Relaxed surfaces of Sr2MgUO6 (P21/c)

Miller indices refer to the conventional cell with roughly a = 5.9 Å, b = 5.9 Å, c = 10.1 Å, beta = 125.1°. A slab's termination, or an adsorbate's site, needn't be the most stable one. Unless it was free, the lattice is the bulk crystal's, which may come from another functional.

A (010) slab (4 Mg, 24 O, 8 Sr and 4 U atoms), relaxed in r2SCAN:
40
Lattice="5.7895 0 0 -0.0263 8.1832 0 0 0 27.4526" pbc="T T F"
O 4.434 4.355 7.959
O 1.694 3.874 8.249
Sr 2.895 5.876 9.187
U 0.029 4.084 9.262
O 5.474 1.92 9.374
O 0.399 6.301 9.437
Sr 3 2.267 9.561
Mg 5.67 0.005 9.718
O 3.786 7.924 10.334
O 4.207 4.333 10.656
O 1.278 3.878 10.991
O 1.099 0.245 11.24
Sr 0.007 6.026 12.079
O 3.263 2.021 12.152
U 2.852 8.171 12.239
Mg 2.916 4.098 12.312
Sr 0.018 2.166 12.402
O 2.518 6.142 12.389
O 4.558 7.906 13.398
O 4.633 4.341 13.489
O 1.752 0.249 13.964
O 1.677 3.815 14.054
Mg 0.035 0.006 15.141
O 5.426 2.051 15.064
Sr 2.9 6.258 15.051
U 5.76 4.08 15.213
O 0.355 6.113 15.301
Sr 2.915 1.934 15.374
O 3.98 4.336 16.213
O 4.16 7.969 16.461
O 1.325 0.242 16.796
O 0.904 3.833 17.119
Mg 2.762 4.097 17.735
Sr 0.092 6.358 17.892
O 3.307 2.21 18.016
O 2.566 6.011 18.078
U 2.911 8.176 18.191
Sr 0.014 1.785 18.266
O 4.575 7.965 19.204
O 1.552 0.264 19.493

A (001) slab (4 Mg, 24 O, 8 Sr and 4 U atoms), relaxed in r2SCAN with the first 14 atoms held:
40
Lattice="5.7895 0 0 0 5.8226 0 0 0 30.0893" pbc="T T F"
O 1.69 4.561 13.529
O 1.275 1.676 13.551
Mg 0.026 0 13.862
U 2.921 2.911 13.862
O 4.152 1.262 14.196
O 4.567 4.147 14.173
O 0.467 0.108 15.923
Sr 5.779 2.718 15.898
O 2.494 3.02 15.893
Sr 2.971 5.629 15.919
O 4.183 1.235 17.643
O 4.598 4.173 17.62
U 0.039 0 17.954
Mg 2.934 2.911 17.954
O 0.388 0.117 7.745
O 2.542 3.115 7.684
Sr 0.252 2.757 7.873
Sr 2.871 5.447 7.869
O 4.067 1.122 9.525
O 4.654 4.1 9.486
Mg 2.948 2.869 9.68
U 5.782 0.003 9.781
O 1.693 4.645 10.038
O 1.172 1.719 10.05
Sr 2.874 0.2 11.819
O 3.331 2.801 11.829
Sr 0.058 3.115 11.843
O 5.393 5.718 11.814
O 1.253 1.655 18.296
O 1.683 4.603 18.268
O 3.3 2.873 20.038
O 5.403 5.746 19.985
Sr 2.9 0.141 20.059
Sr 0.055 3.033 20.073
O 1.485 1.561 21.768
O 1.568 4.403 21.759
Mg 5.786 0.044 21.909
U 2.959 2.946 22.091
O 4.306 1.484 22.206
O 4.39 4.312 22.205

A (011) slab (6 Mg, 36 O, 12 Sr and 6 U atoms), relaxed in r2SCAN with the first 22 atoms held:
60
Lattice="5.7895 0 0 -0.0263 10.0433 0 0 0 29.6527" pbc="T T F"
Mg 0 3.376 12.454
Mg 2.882 8.397 12.454
O 4.546 9.401 13.289
Sr 2.945 1.588 13.489
O 1.249 4.601 13.64
O 3.322 6.655 13.561
O 0.441 1.759 13.737
O 4.125 3.835 13.676
Sr 0.037 6.834 13.804
O 1.633 9.116 14
U 0.013 0.042 14.826
U 2.895 5.063 14.826
O 4.157 1.011 15.653
Sr 5.752 3.293 15.849
O 5.349 8.368 15.915
O 4.541 5.526 16.013
O 1.664 6.292 15.977
O 2.467 3.472 16.092
Sr 2.844 8.539 16.164
O 1.244 0.726 16.364
Mg 2.908 1.73 17.198
Mg 0 6.751 17.198
Mg 5.721 0.096 8.218
O 3.907 0.209 8.692
O 4.612 6.093 8.724
O 1.028 1.469 8.839
Sr 2.933 7.956 8.803
O 3.413 3.178 8.909
O 0.574 8.529 8.904
Sr 0.025 3.655 9.218
O 1.595 5.801 9.378
U 2.872 1.66 9.953
U 0.008 6.787 10.128
O 4.144 7.786 10.922
O 4.55 2.117 11.201
O 1.677 2.899 11.212
O 2.469 0.15 11.275
O 5.367 5.033 11.285
Sr 5.76 10.012 11.282
Sr 2.887 5.077 11.385
O 1.208 7.507 11.644
O 4.494 2.899 18.144
Sr 3.013 4.955 18.151
O 3.336 0.036 18.302
O 4.127 7.173 18.432
O 1.228 7.947 18.367
Sr 0.033 0.184 18.609
O 0.557 5.145 18.59
O 1.59 2.399 18.671
U 2.85 8.417 19.584
U 0.103 3.465 19.672
Sr 5.74 6.931 20.458
O 1.594 9.63 20.535
Sr 2.91 1.596 20.631
O 5.319 1.848 20.58
O 4.43 8.975 20.616
O 4.521 4.747 20.699
O 2.308 6.793 20.939
O 1.659 3.689 21.149
Mg 2.839 5.092 21.452

A (11-3) slab (8 Mg, 48 O, 16 Sr and 8 U atoms), relaxed in r2SCAN with the first 32 atoms held:
80
Lattice="8.211 0 0 0.0283 11.6056 0 0 0 27.5195" pbc="T T F"
O 6.197 2.941 11.871
Sr 1.915 5.745 12.231
Sr 6.083 5.687 12.202
U 0.023 2.911 12.312
Mg 4.129 2.911 12.312
O 2.074 8.285 12.324
U 0.038 8.714 12.312
Mg 4.143 8.714 12.312
O 6.212 9.143 12.301
Sr 2.175 0.136 12.423
Sr 6.342 0.077 12.394
O 2.061 2.882 12.754
O 4.363 1.182 13.5
O 7.95 4.576 13.529
O 0.339 10.393 13.511
O 4.531 7.094 13.607
O 7.856 1.64 13.912
O 4.437 4.158 13.991
O 8.024 7.551 14.02
O 3.865 9.946 14.008
O 2.115 5.852 14.766
Sr 2.001 8.598 15.097
Sr 6.044 8.656 15.126
Mg 0.033 0.02 15.207
U 4.138 0.02 15.207
O 2.102 0.449 15.195
Mg 0.047 5.822 15.207
U 4.152 5.822 15.207
O 6.203 11.196 15.219
Sr 2.26 2.988 15.289
Sr 6.304 3.047 15.318
O 6.19 5.793 15.648
O 4.349 1.448 8.066
O 4.45 7.258 8.086
O 3.94 4.193 8.293
O 4.205 9.985 8.316
O 1.875 0.233 9.13
Sr 2.259 2.774 9.263
U 4.123 5.854 9.343
U 4.072 0.036 9.358
Sr 5.849 2.932 9.385
O 1.906 6.276 9.439
O 6.318 5.421 9.507
Sr 2.398 8.713 9.472
Sr 6.004 8.823 9.503
Mg 0.034 5.73 9.732
O 6.319 11.544 9.725
Mg 0.092 11.485 9.753
O 0.224 9.63 10.403
O 0.441 3.979 10.55
O 3.887 1.65 10.718
O 4.395 7.436 10.739
O 3.89 4.596 11.036
O 3.794 10.332 11.004
O 0.219 1.15 11.248
O 7.973 6.949 11.267
O 4.414 1.784 16.252
O 3.957 7.583 16.271
O 0.286 4.137 16.483
O 0.41 10.008 16.515
O 7.992 1.298 16.78
O 0.289 7.084 16.802
O 3.735 4.754 16.969
O 3.98 10.71 17.116
Mg 4.142 3.004 17.787
O 6.096 8.796 17.795
Mg 4.112 8.854 17.767
Sr 1.778 0.021 18.047
O 6.069 3.312 18.012
Sr 6.411 11.516 18.017
O 2.27 2.457 18.081
Sr 6.538 5.801 18.134
U 0.052 2.879 18.177
U 0.104 8.697 18.162
Sr 1.916 5.959 18.257
O 2.301 8.5 18.389
O 0.235 4.54 19.227
O 8.21 10.354 19.203
O 7.937 1.476 19.433
O 8.037 7.286 19.453

A (111) slab (8 Mg, 48 O, 16 Sr and 8 U atoms), relaxed in r2SCAN with the first 32 atoms held:
80
Lattice="8.211 0 0 -0.0654 11.5792 0 0 0 27.4736" pbc="T T F"
O 2.009 8.645 11.857
Sr 5.979 5.842 12.219
Sr 1.935 5.871 12.161
O 2.042 2.424 12.255
U 0.005 2.865 12.286
Mg 4.11 2.865 12.286
O 6.179 3.307 12.317
U -0.028 8.655 12.286
Mg 4.078 8.655 12.286
Sr 6.22 11.439 12.412
Sr 2.176 11.468 12.353
O 6.147 8.665 12.715
O 4.418 1.183 13.527
O 3.799 6.955 13.513
O 0.197 10.359 13.455
O 0.383 4.461 13.563
O 7.931 1.643 13.946
O 3.69 9.944 13.911
O 3.877 4.047 14.019
O 0.274 7.451 13.961
O 6.138 5.74 14.758
Sr 1.897 2.937 15.12
Sr 6.064 2.967 15.062
O 2.096 0.402 15.218
Mg -0.004 5.75 15.187
U 4.101 5.75 15.187
O 6.106 11.099 15.157
Mg -0.037 11.54 15.187
U 4.068 11.54 15.187
Sr 2.138 8.534 15.313
Sr 6.305 8.564 15.254
O 2.065 5.761 15.617
O 4.044 1.436 8.039
O 4.318 7.191 8.005
O 3.94 4.122 8.305
O 3.968 9.942 8.252
O 6.381 0.015 9.097
Sr 5.845 8.756 9.236
U 4.212 0.021 9.318
Sr 5.975 2.901 9.317
U 4.065 5.796 9.304
O 6.259 5.433 9.45
O 1.842 6.232 9.438
Sr 2.226 8.69 9.388
Sr 2.365 2.735 9.561
O 1.972 0.038 9.691
Mg -0.025 5.661 9.716
Mg -0.061 11.448 9.737
O 0.281 3.864 10.441
O 7.97 9.599 10.405
O 4.369 1.636 10.691
O 4.362 7.383 10.689
O 3.795 4.542 11.009
O 4.335 10.303 10.994
O 7.929 1.159 11.181
O 7.972 6.864 11.276
O 4.312 7.541 16.198
O 4.42 1.667 16.293
O 7.949 4.102 16.479
O 0.279 9.864 16.464
O 7.98 1.19 16.783
O 7.923 7.023 16.785
O 3.792 10.541 17.033
O 4.314 4.806 17.068
Mg 4.134 2.958 17.737
O 2.167 2.789 17.782
Mg 4.098 8.744 17.757
Sr 1.774 0.091 17.913
O 2.231 8.174 18.036
O 6.026 8.973 18.024
Sr 1.847 5.715 18.086
U 8.138 2.805 18.156
Sr 6.439 5.65 18.237
U 0.008 8.609 18.17
Sr 6.309 11.504 18.157
O 5.969 2.811 18.377
O 0.106 4.464 19.221
O 0.134 10.283 19.169
O 0.095 1.39 19.435
O 7.966 7.214 19.469

A (11-1) slab (6 Mg, 36 O, 12 Sr and 6 U atoms), relaxed in r2SCAN with the first 20 atoms held:
60
Lattice="8.1833 0 0 0.0186 8.211 0 0 0 26.2348" pbc="T T F"
Sr 2.054 2.124 11.815
Sr 2.084 6.291 11.877
O 0.326 0.26 11.967
O 3.773 0.256 12
O 4.448 3.779 11.965
O 7.895 3.775 11.998
Sr 6.167 1.911 12.15
Sr 6.155 5.955 12.088
O 0.366 6.095 13.744
O 3.813 6.128 13.74
O 6.158 7.935 13.651
O 2.057 3.676 13.804
U 0.028 4.059 14.035
Mg 4.12 4.059 14.035
Mg 0.037 8.164 14.035
U 4.129 8.164 14.035
O 4.427 1.989 14.331
O 7.874 2.022 14.326
O 6.182 4.441 14.267
O 2.081 0.182 14.419
O 0.421 4.514 7.84
O 4.452 7.818 7.848
Sr 1.827 2.64 7.9
O 3.801 4.313 7.854
Sr 2.233 6.245 7.878
O 7.864 8.083 7.908
Sr 5.795 1.546 8.021
Sr 6.249 6.034 8.081
O 6.142 3.762 9.49
O 3.747 2.022 9.585
O 0.409 2.052 9.731
O 2.042 7.744 9.764
U 0.005 0.017 9.937
U 4.149 4.046 9.914
Mg 8.176 4.14 9.852
Mg 4.083 8.127 9.875
O 6.145 0.401 10.167
O 2.115 4.329 10.237
O 4.461 6.077 10.201
O 7.798 6.187 10.2
Sr 2.08 6.211 16.019
Sr 2.08 2.128 16.08
O 0.346 4.327 16.073
O 3.81 4.273 16.127
O 4.467 7.863 16.063
O 7.949 7.901 16.119
Sr 6.156 1.897 16.227
Sr 6.197 6.048 16.268
O 0.081 1.947 17.85
O 2.046 8.107 17.829
O 4.057 2.039 17.859
O 6.11 3.988 17.851
Mg 0.071 4.074 18.002
Mg 4.142 8.127 17.985
U 4.087 4.053 18.181
U 0.045 8.15 18.169
O 6.22 0.055 18.282
O 4.184 6.041 18.253
O 8.149 6.16 18.259
O 2.117 4.036 18.359

A (110) slab (6 Mg, 36 O, 12 Sr and 6 U atoms), relaxed in r2SCAN with the first 27 atoms held:
60
Lattice="8.211 0 0 4.0635 9.147 0 0 0 27.277" pbc="T T F"
O 7.947 0.599 11.383
O 6.179 5.907 11.406
Mg 4.11 5.478 11.517
U 8.216 5.478 11.517
O 10.253 5.05 11.627
O 4.421 1.211 11.651
O 8.594 7.397 12.221
Sr 2.242 2.677 12.524
Sr 6.286 2.668 12.589
O 3.877 7.148 12.785
O 6.138 8.989 12.949
O 4.418 4.276 13.227
U 4.101 9.135 13.353
Mg 8.207 9.135 13.353
O 7.931 4.846 13.479
O 6.212 0.134 13.757
O 8.473 1.974 13.921
Sr 6.064 6.455 14.117
Sr 10.108 6.446 14.182
O 3.756 1.726 14.485
O 2.096 4.072 15.079
O 7.928 7.912 15.056
U 4.134 3.644 15.19
Mg 8.239 3.644 15.19
O 6.171 3.216 15.3
O 4.403 8.524 15.323
O 4.512 5.562 15.894
O 4.121 3.134 8.07
Sr 2.397 4.659 9.103
Sr 5.883 4.771 9.074
O 7.946 9.052 9.221
O 6.293 1.539 9.333
U 4.179 1.828 9.627
O 8.516 6.013 9.57
O 3.989 6.444 9.663
O 1.938 2.028 9.911
Mg 8.138 1.914 9.961
Sr 10.155 8.217 10.319
Sr 5.972 8.254 10.514
O 4.393 3.684 10.577
O 7.708 3.602 10.77
Sr 6.373 0.798 16.218
Sr 2.117 0.805 16.263
O 8.05 5.285 16.317
O 10.352 7.168 16.653
O 8.462 2.478 16.925
Mg 4.171 7.352 16.872
U 8.214 7.291 17.042
O 3.934 3.265 17.281
O 6.134 7.219 17.335
O 4.265 0.229 17.426
Sr 6.298 4.518 17.78
Sr 9.975 4.52 17.755
O 8.128 0.003 18.101
Mg 4.151 1.769 18.539
O 6.175 2.041 18.719
O 8.55 6.42 18.72
O 2.123 1.758 18.904
U 8.261 1.762 18.922
O 8.296 3.586 19.437
